Relaxed structures from a DFT study of a neutral In atom on Ga's site in clean GaAs(001)-β2(2×4)

They can include metastable forms and reference structures, such as a clean host or a free molecule. Learned potentials proposed many of the starting structures, and made any amorphous part.

A slab (As88Ga75H24In), relaxed in r2SCAN+rVV10 with the first 56 atoms held:
188
Lattice="15.9741 0 0 0 15.9741 0 0 0 27.5" pbc="T T F"
H 0.833 0 6
H 3.16 0 6
H 7.154 0 6
H 8.82 0 6
H 11.147 0 6
H 15.141 0 6
H 3.16 3.994 6
H 4.827 3.994 6
H 7.154 3.994 6
H 11.147 3.994 6
H 12.814 3.994 6
H 15.141 3.994 6
H 0.833 7.987 6
H 3.16 7.987 6
H 7.154 7.987 6
H 8.82 7.987 6
H 11.147 7.987 6
H 15.141 7.987 6
H 3.16 11.981 6
H 4.827 11.981 6
H 7.154 11.981 6
H 11.147 11.981 6
H 12.814 11.981 6
H 15.141 11.981 6
As 1.997 0 6.994
As 5.99 0 6.994
As 9.984 0 6.994
As 13.977 0 6.994
As 1.997 3.994 6.994
As 5.99 3.994 6.994
As 9.984 3.994 6.994
As 13.977 3.994 6.994
As 1.997 7.987 6.994
As 5.99 7.987 6.994
As 9.984 7.987 6.994
As 13.977 7.987 6.994
As 1.997 11.981 6.994
As 5.99 11.981 6.994
As 9.984 11.981 6.994
As 13.977 11.981 6.994
Ga 1.997 1.997 8.406
Ga 5.99 1.997 8.406
Ga 9.984 1.997 8.406
Ga 13.977 1.997 8.406
Ga 1.997 5.99 8.406
Ga 5.99 5.99 8.406
Ga 9.984 5.99 8.406
Ga 13.977 5.99 8.406
Ga 1.997 9.984 8.406
Ga 5.99 9.984 8.406
Ga 9.984 9.984 8.406
Ga 13.977 9.984 8.406
Ga 1.997 13.977 8.406
Ga 5.99 13.977 8.406
Ga 9.984 13.977 8.406
Ga 13.977 13.977 8.406
As 0.02 2.023 9.823
As 4.008 1.958 9.829
As 8.013 2.025 9.83
As 12.001 1.955 9.823
As 0.02 5.964 9.812
As 4.015 6.032 9.809
As 8.004 5.959 9.809
As 12 6.036 9.812
As 4.008 9.942 9.829
As 12.001 9.938 9.823
As 0.019 10.006 9.823
As 8.013 10.01 9.83
As 8.004 13.947 9.808
As 0.019 13.951 9.811
As 4.015 14.02 9.808
As 12.001 14.023 9.811
Ga 0.1 4 11.244
Ga 4.037 4.009 11.187
Ga 12.038 4.003 11.177
Ga 0.049 7.978 11.224
Ga 8.049 7.97 11.216
Ga 0.098 11.985 11.239
Ga 4.037 11.995 11.183
Ga 12.04 11.987 11.172
Ga 0.047 15.967 11.22
Ga 8.049 15.959 11.213
Ga 8.103 4.007 11.254
Ga 4.092 7.972 11.281
Ga 12.09 7.98 11.288
Ga 8.102 11.993 11.251
Ga 4.091 15.961 11.279
Ga 12.092 15.969 11.284
As 2.076 4.027 12.647
As 6.054 3.995 12.591
As 10.094 4.027 12.647
As 14.04 4.015 12.593
As 2.074 12.012 12.639
As 6.053 11.98 12.585
As 10.096 12.012 12.639
As 14.04 12 12.589
As 2.056 15.939 12.649
As 10.053 15.938 12.649
As 2.059 7.952 12.656
As 6.085 7.981 12.682
As 10.05 7.951 12.656
As 14.071 7.967 12.704
As 6.085 15.972 12.678
As 14.071 15.961 12.703
Ga 2.092 2.007 13.989
Ga 6.065 2.03 14.041
Ga 10.04 2.006 13.989
Ga 14.051 2.05 14.031
Ga 6.066 5.951 14.048
Ga 2.095 9.999 13.991
Ga 6.065 10.017 14.039
Ga 10.036 9.999 13.99
Ga 14.051 10.031 14.025
Ga 6.066 13.94 14.036
Ga 14.053 5.941 14.104
Ga 2.008 5.973 14.139
Ga 10.125 5.972 14.139
Ga 14.053 13.93 14.093
Ga 2.003 13.957 14.127
Ga 10.13 13.956 14.127
As 4.061 2.036 15.431
As 8.071 2.047 15.43
As 12.01 2.037 15.379
As 0.121 2.052 15.378
As 0.119 10.034 15.372
As 4.066 10.033 15.433
As 8.066 10.043 15.432
As 12.011 10.018 15.373
As 4.063 13.919 15.447
As 8.069 13.909 15.446
As 4.068 5.936 15.467
As 8.065 5.926 15.466
As 0.009 5.957 15.615
As 12.124 5.962 15.616
As 0.005 13.946 15.604
As 12.127 13.951 15.604
Ga 8.075 7.996 16.742
Ga 4.051 15.968 16.743
Ga 8.082 15.968 16.731
Ga 12.299 0.12 16.836
Ga 15.809 0.124 16.825
Ga 4.058 7.996 16.753
Ga 12.296 8.109 16.842
Ga 15.812 8.113 16.831
Ga 12.213 3.872 16.989
Ga 15.896 3.876 16.998
Ga 4.102 3.971 16.954
Ga 8.033 3.972 16.962
Ga 12.22 11.86 16.97
Ga 15.888 11.864 16.978
Ga 4.121 11.972 16.954
Ga 8.014 11.973 16.962
As 1.966 0.021 18.097
As 10.162 0.022 18.094
As 1.973 8.013 18.103
As 6.07 8.025 18.08
As 10.156 8.013 18.1
As 6.07 15.925 18.065
As 14.058 0.705 18.441
As 2.087 3.995 18.425
As 10.052 3.996 18.427
As 14.058 8.699 18.442
As 2.078 11.98 18.385
As 10.06 11.98 18.387
As 14.052 3.231 18.504
As 6.066 3.863 18.46
As 14.052 11.226 18.495
As 6.066 11.96 18.505
Ga 2.66 14.121 19.438
Ga 9.474 14.121 19.438
Ga 2.685 1.856 19.48
Ga 9.45 1.857 19.482
Ga 2.635 6.157 19.493
Ga 9.5 6.157 19.493
Ga 2.668 9.867 19.472
Ga 9.467 9.868 19.473
Ga 6.069 1.709 19.728
Ga 6.069 14.155 19.727
Ga 6.069 9.771 19.761
In 6.068 6.12 19.876
As 4.119 14.688 21.235
As 8.017 14.687 21.237
As 4.136 1.218 21.26
As 8 1.218 21.262
As 4.1 9.292 21.283
As 8.036 9.292 21.285
As 3.95 6.797 21.383
As 8.186 6.796 21.385

A slab (As88Ga75H24In), relaxed in r2SCAN+rVV10 with the first 56 atoms held:
188
Lattice="15.9741 0 0 0 15.9741 0 0 0 27.5" pbc="T T F"
H 0.833 0 6
H 3.16 0 6
H 7.154 0 6
H 8.82 0 6
H 11.147 0 6
H 15.141 0 6
H 3.16 3.994 6
H 4.827 3.994 6
H 7.154 3.994 6
H 11.147 3.994 6
H 12.814 3.994 6
H 15.141 3.994 6
H 0.833 7.987 6
H 3.16 7.987 6
H 7.154 7.987 6
H 8.82 7.987 6
H 11.147 7.987 6
H 15.141 7.987 6
H 3.16 11.981 6
H 4.827 11.981 6
H 7.154 11.981 6
H 11.147 11.981 6
H 12.814 11.981 6
H 15.141 11.981 6
As 1.997 0 6.994
As 5.99 0 6.994
As 9.984 0 6.994
As 13.977 0 6.994
As 1.997 3.994 6.994
As 5.99 3.994 6.994
As 9.984 3.994 6.994
As 13.977 3.994 6.994
As 1.997 7.987 6.994
As 5.99 7.987 6.994
As 9.984 7.987 6.994
As 13.977 7.987 6.994
As 1.997 11.981 6.994
As 5.99 11.981 6.994
As 9.984 11.981 6.994
As 13.977 11.981 6.994
Ga 1.997 1.997 8.406
Ga 5.99 1.997 8.406
Ga 9.984 1.997 8.406
Ga 13.977 1.997 8.406
Ga 1.997 5.99 8.406
Ga 5.99 5.99 8.406
Ga 9.984 5.99 8.406
Ga 13.977 5.99 8.406
Ga 1.997 9.984 8.406
Ga 5.99 9.984 8.406
Ga 9.984 9.984 8.406
Ga 13.977 9.984 8.406
Ga 1.997 13.977 8.406
Ga 5.99 13.977 8.406
Ga 9.984 13.977 8.406
Ga 13.977 13.977 8.406
As 0.019 2.02 9.821
As 4.008 1.957 9.828
As 8.013 2.024 9.829
As 12.002 1.953 9.822
As 0.02 5.966 9.812
As 4.015 6.034 9.809
As 8.004 5.961 9.809
As 12 6.038 9.812
As 4.008 9.944 9.829
As 12.001 9.94 9.823
As 0.019 10.008 9.823
As 8.013 10.012 9.83
As 0.02 13.949 9.812
As 8.004 13.945 9.809
As 4.015 14.018 9.809
As 12 14.021 9.812
Ga 0.098 3.999 11.239
Ga 4.037 4.009 11.184
Ga 12.04 4.001 11.172
Ga 0.049 7.981 11.224
Ga 8.049 7.973 11.216
Ga 0.1 11.984 11.244
Ga 4.037 11.995 11.187
Ga 12.039 11.986 11.177
Ga 0.047 15.966 11.22
Ga 8.049 15.958 11.213
Ga 8.102 4.007 11.251
Ga 4.092 7.975 11.281
Ga 12.09 7.983 11.288
Ga 8.102 11.993 11.255
Ga 4.091 15.96 11.279
Ga 12.092 15.967 11.284
As 2.074 4.028 12.639
As 6.054 3.993 12.585
As 10.097 4.027 12.639
As 14.04 4.011 12.589
As 2.076 12.012 12.647
As 6.054 11.979 12.591
As 10.094 12.011 12.647
As 14.04 11.995 12.593
As 2.056 15.944 12.649
As 10.053 15.943 12.649
As 2.059 7.957 12.656
As 6.085 7.986 12.681
As 10.05 7.956 12.656
As 14.071 7.969 12.704
As 14.071 15.949 12.703
As 6.085 15.969 12.677
Ga 2.095 2.014 13.989
Ga 6.065 2.029 14.037
Ga 10.036 2.014 13.989
Ga 14.051 2.04 14.021
Ga 6.066 5.952 14.038
Ga 2.1 9.999 14.002
Ga 6.065 10.018 14.048
Ga 10.032 9.998 14.002
Ga 14.052 10.029 14.032
Ga 6.066 13.939 14.041
Ga 14.053 5.939 14.097
Ga 2.003 5.972 14.129
Ga 10.13 5.971 14.129
Ga 14.053 13.92 14.102
Ga 2 13.965 14.127
Ga 10.133 13.964 14.127
As 0.118 2.041 15.369
As 4.066 2.05 15.432
As 12.013 2.025 15.37
As 8.065 2.059 15.431
As 4.064 5.935 15.448
As 8.069 5.926 15.447
As 0.121 10.031 15.381
As 12.01 10.016 15.382
As 4.058 13.932 15.447
As 8.074 13.922 15.446
As 4.07 10.033 15.452
As 8.061 10.043 15.45
As 0.007 5.953 15.607
As 12.126 5.958 15.608
As 0.008 13.936 15.613
As 12.124 13.941 15.613
Ga 4.051 0.008 16.743
Ga 8.082 0.008 16.732
Ga 8.075 7.98 16.741
Ga 12.299 0.114 16.836
Ga 15.809 0.118 16.825
Ga 4.059 7.98 16.752
Ga 12.296 8.1 16.843
Ga 15.812 8.104 16.832
Ga 12.22 3.863 16.97
Ga 15.889 3.867 16.978
Ga 4.121 3.989 16.954
Ga 8.014 3.989 16.962
Ga 12.213 11.85 16.989
Ga 15.895 11.854 16.998
Ga 4.102 11.99 16.954
Ga 8.033 11.99 16.962
As 1.966 0.006 18.097
As 10.162 0.006 18.094
As 6.07 0.052 18.065
As 1.974 7.989 18.101
As 6.07 7.954 18.08
As 10.155 7.989 18.099
As 14.058 0.705 18.438
As 2.079 3.968 18.385
As 10.06 3.968 18.387
As 14.058 8.688 18.444
As 2.087 11.953 18.425
As 10.051 11.953 18.427
As 14.052 3.231 18.494
As 6.066 3.993 18.505
As 14.052 11.214 18.506
As 6.066 12.088 18.461
Ga 2.649 6.105 19.444
Ga 9.486 6.105 19.444
Ga 2.679 1.851 19.466
Ga 9.456 1.851 19.467
Ga 2.653 9.814 19.52
Ga 9.482 9.813 19.521
Ga 2.665 14.115 19.453
Ga 9.468 14.114 19.453
Ga 6.069 1.805 19.744
Ga 6.069 6.19 19.743
Ga 6.068 14.251 19.711
In 6.068 9.84 19.894
As 4.129 14.727 21.237
As 8.007 14.725 21.239
As 4.127 1.257 21.258
As 8.009 1.257 21.26
As 4.093 6.652 21.259
As 8.043 6.651 21.261
As 3.957 9.146 21.405
As 8.179 9.145 21.407

A slab (As88Ga75H24In), relaxed in r2SCAN+rVV10 with the first 56 atoms held:
188
Lattice="15.9741 0 0 0 15.9741 0 0 0 27.5" pbc="T T F"
H 0.833 0 6
H 3.16 0 6
H 7.154 0 6
H 8.82 0 6
H 11.147 0 6
H 15.141 0 6
H 3.16 3.994 6
H 4.827 3.994 6
H 7.154 3.994 6
H 11.147 3.994 6
H 12.814 3.994 6
H 15.141 3.994 6
H 0.833 7.987 6
H 3.16 7.987 6
H 7.154 7.987 6
H 8.82 7.987 6
H 11.147 7.987 6
H 15.141 7.987 6
H 3.16 11.981 6
H 4.827 11.981 6
H 7.154 11.981 6
H 11.147 11.981 6
H 12.814 11.981 6
H 15.141 11.981 6
As 1.997 0 6.994
As 5.99 0 6.994
As 9.984 0 6.994
As 13.977 0 6.994
As 1.997 3.994 6.994
As 5.99 3.994 6.994
As 9.984 3.994 6.994
As 13.977 3.994 6.994
As 1.997 7.987 6.994
As 5.99 7.987 6.994
As 9.984 7.987 6.994
As 13.977 7.987 6.994
As 1.997 11.981 6.994
As 5.99 11.981 6.994
As 9.984 11.981 6.994
As 13.977 11.981 6.994
Ga 1.997 1.997 8.406
Ga 5.99 1.997 8.406
Ga 9.984 1.997 8.406
Ga 13.977 1.997 8.406
Ga 1.997 5.99 8.406
Ga 5.99 5.99 8.406
Ga 9.984 5.99 8.406
Ga 13.977 5.99 8.406
Ga 1.997 9.984 8.406
Ga 5.99 9.984 8.406
Ga 9.984 9.984 8.406
Ga 13.977 9.984 8.406
Ga 1.997 13.977 8.406
Ga 5.99 13.977 8.406
Ga 9.984 13.977 8.406
Ga 13.977 13.977 8.406
As 0.02 2.023 9.823
As 4.008 1.959 9.829
As 8.014 2.026 9.83
As 12.001 1.954 9.823
As 0.02 5.964 9.812
As 4.016 6.033 9.809
As 8.004 5.959 9.809
As 11.999 6.036 9.812
As 4.008 9.942 9.829
As 12.001 9.938 9.823
As 0.02 10.005 9.822
As 8.013 10.01 9.83
As 8.004 13.947 9.808
As 0.021 13.951 9.81
As 4.015 14.02 9.807
As 11.999 14.023 9.811
Ga 0.1 4.001 11.245
Ga 4.04 4.011 11.188
Ga 12.037 4.002 11.177
Ga 0.049 7.977 11.224
Ga 8.049 7.97 11.217
Ga 0.102 11.985 11.238
Ga 4.036 11.995 11.182
Ga 12.036 11.987 11.172
Ga 0.052 15.967 11.218
Ga 8.048 15.959 11.213
Ga 8.103 4.008 11.255
Ga 4.093 7.972 11.282
Ga 12.089 7.98 11.289
Ga 8.101 11.993 11.251
Ga 4.091 15.961 11.277
Ga 12.089 15.969 11.285
As 2.078 4.029 12.646
As 6.056 3.996 12.593
As 10.094 4.028 12.649
As 14.039 4.014 12.592
As 2.076 12.013 12.642
As 6.051 11.979 12.584
As 10.092 12.01 12.643
As 14.041 11.998 12.581
As 2.06 7.954 12.656
As 6.086 7.98 12.683
As 10.049 7.951 12.659
As 14.07 7.965 12.703
As 2.06 15.946 12.652
As 10.048 15.941 12.653
As 6.083 15.971 12.675
As 14.074 15.952 12.694
Ga 2.102 2.015 13.997
Ga 6.064 2.029 14.039
Ga 10.032 2.011 13.995
Ga 14.057 2.038 14.015
Ga 2.097 9.999 13.994
Ga 6.063 10.018 14.038
Ga 10.03 9.997 13.997
Ga 14.052 10.033 14.017
Ga 6.061 13.939 14.033
Ga 14.047 5.939 14.105
Ga 2.008 5.974 14.137
Ga 6.074 5.952 14.053
Ga 10.127 5.972 14.144
Ga 14.054 13.923 14.089
Ga 2.003 13.963 14.126
Ga 10.126 13.957 14.129
As 0.121 2.045 15.369
As 12.019 2.015 15.362
As 4.073 2.055 15.446
As 8.059 2.051 15.438
As 0.116 10.037 15.368
As 4.068 10.034 15.439
As 8.056 10.039 15.439
As 12.015 10.02 15.366
As 4.062 13.931 15.448
As 8.061 13.909 15.446
As 4.071 5.939 15.462
As 8.073 5.927 15.477
As 0.006 5.955 15.609
As 12.122 5.959 15.626
As 0.006 13.943 15.602
As 12.129 13.94 15.599
Ga 4.055 0.006 16.747
Ga 8.073 15.967 16.731
Ga 12.306 0.106 16.831
Ga 15.811 0.121 16.821
Ga 4.062 7.992 16.755
Ga 8.082 7.995 16.758
Ga 12.295 8.118 16.844
Ga 15.806 8.113 16.819
Ga 4.108 11.983 16.949
Ga 12.235 3.844 16.964
Ga 15.898 3.869 16.983
Ga 4.133 3.997 16.975
Ga 8.02 3.974 16.981
Ga 12.216 11.853 16.972
Ga 15.885 11.863 16.981
Ga 8.008 11.974 16.963
As 1.966 0.02 18.095
As 6.068 0.01 18.078
As 1.963 8.01 18.085
As 6.068 7.999 18.102
As 10.163 8.059 18.104
As 10.164 15.933 18.078
As 14.06 0.699 18.438
As 10.083 3.862 18.375
As 2.085 3.984 18.398
As 14.061 8.698 18.439
As 2.074 11.978 18.393
As 10.05 11.969 18.396
As 14.061 3.225 18.495
As 6.076 4.005 18.538
As 14.049 11.223 18.497
As 6.05 11.984 18.494
Ga 2.628 6.14 19.446
Ga 2.658 14.123 19.443
Ga 9.456 14.092 19.445
Ga 9.463 1.776 19.461
Ga 2.682 1.859 19.474
Ga 2.659 9.852 19.468
Ga 9.428 9.873 19.484
In 9.482 6.075 19.627
Ga 6.073 1.782 19.749
Ga 6.033 9.795 19.747
Ga 6.058 14.188 19.721
Ga 6.033 6.233 19.782
As 4.116 14.709 21.237
As 8.003 14.686 21.239
As 4.129 1.24 21.261
As 8.014 1.217 21.26
As 4.058 6.735 21.254
As 4.091 9.241 21.267
As 7.96 9.341 21.289
As 7.847 6.85 21.443

A slab (As88Ga75H24In), relaxed in r2SCAN+rVV10 with the first 56 atoms held:
188
Lattice="15.9741 0 0 0 15.9741 0 0 0 27.5" pbc="T T F"
H 0.833 0 6
H 3.16 0 6
H 7.154 0 6
H 8.82 0 6
H 11.147 0 6
H 15.141 0 6
H 3.16 3.994 6
H 4.827 3.994 6
H 7.154 3.994 6
H 11.147 3.994 6
H 12.814 3.994 6
H 15.141 3.994 6
H 0.833 7.987 6
H 3.16 7.987 6
H 7.154 7.987 6
H 8.82 7.987 6
H 11.147 7.987 6
H 15.141 7.987 6
H 3.16 11.981 6
H 4.827 11.981 6
H 7.154 11.981 6
H 11.147 11.981 6
H 12.814 11.981 6
H 15.141 11.981 6
As 1.997 0 6.994
As 5.99 0 6.994
As 9.984 0 6.994
As 13.977 0 6.994
As 1.997 3.994 6.994
As 5.99 3.994 6.994
As 9.984 3.994 6.994
As 13.977 3.994 6.994
As 1.997 7.987 6.994
As 5.99 7.987 6.994
As 9.984 7.987 6.994
As 13.977 7.987 6.994
As 1.997 11.981 6.994
As 5.99 11.981 6.994
As 9.984 11.981 6.994
As 13.977 11.981 6.994
Ga 1.997 1.997 8.406
Ga 5.99 1.997 8.406
Ga 9.984 1.997 8.406
Ga 13.977 1.997 8.406
Ga 1.997 5.99 8.406
Ga 5.99 5.99 8.406
Ga 9.984 5.99 8.406
Ga 13.977 5.99 8.406
Ga 1.997 9.984 8.406
Ga 5.99 9.984 8.406
Ga 9.984 9.984 8.406
Ga 13.977 9.984 8.406
Ga 1.997 13.977 8.406
Ga 5.99 13.977 8.406
Ga 9.984 13.977 8.406
Ga 13.977 13.977 8.406
As 0.021 2.02 9.821
As 4.007 1.956 9.828
As 8.013 2.024 9.829
As 12 1.953 9.822
As 0.02 5.966 9.812
As 4.015 6.035 9.809
As 8.004 5.961 9.809
As 11.999 6.038 9.812
As 4.008 9.944 9.829
As 12.001 9.94 9.823
As 0.02 10.007 9.822
As 8.013 10.011 9.83
As 0.02 13.948 9.812
As 8.004 13.945 9.809
As 4.016 14.017 9.809
As 11.999 14.022 9.812
Ga 0.102 3.999 11.238
Ga 4.036 4.009 11.183
Ga 12.037 4.002 11.173
Ga 0.049 7.981 11.224
Ga 8.049 7.973 11.217
Ga 0.1 11.983 11.244
Ga 4.04 11.993 11.188
Ga 12.037 11.987 11.176
Ga 0.052 15.965 11.219
Ga 8.048 15.958 11.213
Ga 8.101 4.007 11.251
Ga 4.094 7.975 11.282
Ga 12.089 7.982 11.288
Ga 8.102 11.993 11.255
Ga 4.091 15.959 11.278
Ga 12.089 15.968 11.285
As 2.076 4.026 12.643
As 6.051 3.994 12.584
As 10.092 4.028 12.643
As 14.042 4.012 12.581
As 2.078 12.01 12.646
As 6.056 11.977 12.593
As 10.093 12.011 12.648
As 14.039 11.997 12.591
As 2.06 7.955 12.655
As 6.087 7.987 12.684
As 10.05 7.956 12.658
As 14.07 7.97 12.703
As 2.059 15.936 12.653
As 10.048 15.941 12.653
As 6.083 15.969 12.676
As 14.074 15.959 12.694
Ga 2.094 2.008 13.99
Ga 6.06 2.031 14.034
Ga 10.032 2.013 13.991
Ga 14.053 2.046 14.017
Ga 6.064 5.952 14.038
Ga 2.101 9.997 13.999
Ga 10.033 9.998 14.004
Ga 14.046 10.03 14.031
Ga 6.064 13.94 14.04
Ga 14.053 5.936 14.09
Ga 2.005 5.973 14.132
Ga 10.124 5.973 14.135
Ga 6.074 10.017 14.054
Ga 14.058 13.932 14.088
Ga 2.009 13.955 14.136
Ga 10.125 13.96 14.131
As 0.118 2.044 15.369
As 4.064 2.038 15.433
As 12.014 2.037 15.364
As 8.057 2.06 15.43
As 0.119 10.032 15.372
As 4.073 10.029 15.448
As 12.008 10.017 15.389
As 4.066 5.934 15.454
As 8.06 5.93 15.455
As 8.07 10.042 15.462
As 4.07 13.913 15.461
As 8.062 13.917 15.454
As 0.004 5.951 15.603
As 12.129 5.958 15.601
As 0.007 13.941 15.605
As 12.133 13.96 15.595
Ga 8.072 0.009 16.73
Ga 4.054 15.97 16.747
Ga 12.304 0.127 16.827
Ga 15.809 0.12 16.824
Ga 4.062 7.983 16.755
Ga 8.084 7.982 16.76
Ga 12.295 8.093 16.845
Ga 15.806 8.105 16.82
Ga 4.109 3.979 16.95
Ga 12.216 3.869 16.971
Ga 15.886 3.869 16.981
Ga 8.009 3.988 16.963
Ga 12.238 11.877 16.965
Ga 15.896 11.859 16.983
Ga 4.133 11.965 16.975
Ga 8.024 11.988 16.983
As 1.965 0.007 18.096
As 10.161 0.068 18.076
As 10.166 7.948 18.106
As 1.962 7.992 18.085
As 6.069 7.978 18.103
As 6.068 15.967 18.078
As 14.057 0.707 18.437
As 2.075 3.972 18.393
As 10.05 3.981 18.395
As 14.059 8.694 18.439
As 2.084 11.965 18.399
As 10.09 12.085 18.377
As 14.048 3.232 18.495
As 6.051 3.969 18.494
As 14.056 11.221 18.496
As 6.078 11.947 18.538
Ga 2.641 6.12 19.441
Ga 2.664 14.113 19.447
Ga 9.484 14.194 19.432
Ga 2.677 1.848 19.471
Ga 9.439 1.88 19.473
Ga 9.449 6.101 19.454
Ga 2.647 9.831 19.474
Ga 6.059 1.772 19.738
Ga 6.034 6.165 19.731
In 9.466 9.9 19.662
Ga 6.074 14.178 19.732
Ga 6.034 9.726 19.799
As 4.085 6.702 21.243
As 4.123 14.705 21.238
As 8.024 14.726 21.236
As 4.125 1.236 21.26
As 7.997 1.257 21.261
As 7.97 6.603 21.265
As 4.065 9.208 21.278
As 7.84 9.09 21.464

A slab (As88Ga75H24In), relaxed in r2SCAN+rVV10 with the first 56 atoms held:
188
Lattice="15.9741 0 0 0 15.9741 0 0 0 27.5" pbc="T T F"
H 0.833 0 6
H 3.16 0 6
H 7.154 0 6
H 8.82 0 6
H 11.147 0 6
H 15.141 0 6
H 3.16 3.994 6
H 4.827 3.994 6
H 7.154 3.994 6
H 11.147 3.994 6
H 12.814 3.994 6
H 15.141 3.994 6
H 0.833 7.987 6
H 3.16 7.987 6
H 7.154 7.987 6
H 8.82 7.987 6
H 11.147 7.987 6
H 15.141 7.987 6
H 3.16 11.981 6
H 4.827 11.981 6
H 7.154 11.981 6
H 11.147 11.981 6
H 12.814 11.981 6
H 15.141 11.981 6
As 1.997 0 6.994
As 5.99 0 6.994
As 9.984 0 6.994
As 13.977 0 6.994
As 1.997 3.994 6.994
As 5.99 3.994 6.994
As 9.984 3.994 6.994
As 13.977 3.994 6.994
As 1.997 7.987 6.994
As 5.99 7.987 6.994
As 9.984 7.987 6.994
As 13.977 7.987 6.994
As 1.997 11.981 6.994
As 5.99 11.981 6.994
As 9.984 11.981 6.994
As 13.977 11.981 6.994
Ga 1.997 1.997 8.406
Ga 5.99 1.997 8.406
Ga 9.984 1.997 8.406
Ga 13.977 1.997 8.406
Ga 1.997 5.99 8.406
Ga 5.99 5.99 8.406
Ga 9.984 5.99 8.406
Ga 13.977 5.99 8.406
Ga 1.997 9.984 8.406
Ga 5.99 9.984 8.406
Ga 9.984 9.984 8.406
Ga 13.977 9.984 8.406
Ga 1.997 13.977 8.406
Ga 5.99 13.977 8.406
Ga 9.984 13.977 8.406
Ga 13.977 13.977 8.406
As 12.003 1.948 9.819
As 0.019 2.021 9.823
As 4.006 1.954 9.826
As 8.013 2.023 9.83
As 0.02 5.964 9.813
As 4.016 6.033 9.809
As 8.004 5.96 9.81
As 12 6.037 9.812
As 4.008 9.943 9.83
As 12.001 9.94 9.824
As 0.019 10.007 9.824
As 8.014 10.011 9.831
As 8.004 13.947 9.809
As 0.019 13.951 9.813
As 4.014 14.023 9.805
As 12.001 14.028 9.808
Ga 0.099 3.998 11.244
Ga 4.033 4.005 11.18
Ga 12.045 3.995 11.165
Ga 0.049 7.979 11.225
Ga 8.05 7.971 11.218
Ga 0.099 11.985 11.244
Ga 4.035 12 11.179
Ga 12.046 11.994 11.166
Ga 0.047 15.966 11.224
Ga 8.047 15.958 11.217
Ga 8.101 4.005 11.253
Ga 4.095 7.973 11.285
Ga 12.088 7.981 11.29
Ga 8.102 11.994 11.254
Ga 4.09 15.961 11.281
Ga 12.089 15.968 11.289
As 2.076 4.025 12.643
As 6.047 3.985 12.581
As 10.104 4.013 12.63
As 14.039 4.011 12.591
As 2.077 12.016 12.641
As 6.047 11.986 12.582
As 10.105 12.026 12.631
As 14.038 11.998 12.592
As 2.06 7.955 12.656
As 6.089 7.983 12.689
As 10.048 7.954 12.663
As 14.07 7.969 12.706
As 2.057 15.943 12.655
As 10.048 15.941 12.658
As 6.081 15.97 12.681
As 14.069 15.956 12.706
Ga 2.095 2.013 13.996
Ga 6.061 2.028 14.044
Ga 10.031 2.01 14
Ga 14.047 2.045 14.029
Ga 6.058 5.94 14.036
Ga 2.101 10.003 13.992
Ga 6.058 10.027 14.037
Ga 10.051 10.017 13.98
Ga 14.049 10.031 14.031
Ga 6.062 13.94 14.044
Ga 14.052 5.938 14.101
Ga 2.006 5.971 14.132
Ga 10.143 5.952 14.119
Ga 14.049 13.925 14.1
Ga 2.004 13.961 14.132
Ga 10.125 13.96 14.138
As 0.116 2.049 15.375
As 4.064 2.046 15.444
As 8.058 2.04 15.445
As 12.007 2.031 15.382
As 8.076 5.819 15.411
As 0.124 10.041 15.37
As 4.067 10.032 15.445
As 12.01 10.013 15.39
As 8.073 10.147 15.396
As 4.064 5.934 15.46
As 4.062 13.921 15.459
As 8.063 13.926 15.461
As 0.008 5.955 15.608
As 12.126 5.958 15.619
As 0.006 13.945 15.607
As 12.123 13.944 15.616
Ga 8.073 0 16.744
Ga 4.051 0 16.752
Ga 12.296 0.116 16.843
Ga 15.807 0.123 16.827
Ga 4.024 7.986 16.754
In 8.153 7.987 16.802
Ga 12.345 8.101 16.848
Ga 15.824 8.115 16.819
Ga 12.213 3.866 16.989
Ga 15.888 3.874 16.99
Ga 4.111 3.987 16.968
Ga 8.007 3.952 16.988
Ga 12.217 11.854 16.989
Ga 15.893 11.865 16.985
Ga 4.113 11.973 16.967
Ga 8.009 12.007 16.988
As 1.962 0.013 18.099
As 6.063 0.001 18.086
As 10.157 0.011 18.103
As 1.954 7.998 18.108
As 5.969 7.987 18.155
As 10.345 7.993 18.298
As 14.057 0.705 18.443
As 2.074 3.981 18.407
As 10.049 3.975 18.419
As 14.097 8.703 18.442
As 2.077 11.967 18.406
As 10.052 11.967 18.42
As 14.051 3.231 18.505
As 6.049 3.985 18.523
As 14.061 11.226 18.502
As 6.051 11.966 18.523
Ga 9.445 1.847 19.486
Ga 2.672 1.853 19.479
Ga 2.632 6.129 19.47
Ga 9.473 6.109 19.506
Ga 2.651 9.84 19.495
Ga 9.463 9.853 19.534
Ga 2.654 14.117 19.451
Ga 9.464 14.118 19.457
Ga 6.055 14.182 19.733
Ga 6.054 1.775 19.751
Ga 6.001 6.188 19.778
Ga 6.002 9.769 19.793
As 4.11 14.706 21.246
As 8.001 14.703 21.248
As 4.117 1.237 21.269
As 7.993 1.236 21.27
As 4.049 6.717 21.296
As 7.965 6.716 21.256
As 4.057 9.227 21.317
As 7.959 9.225 21.275
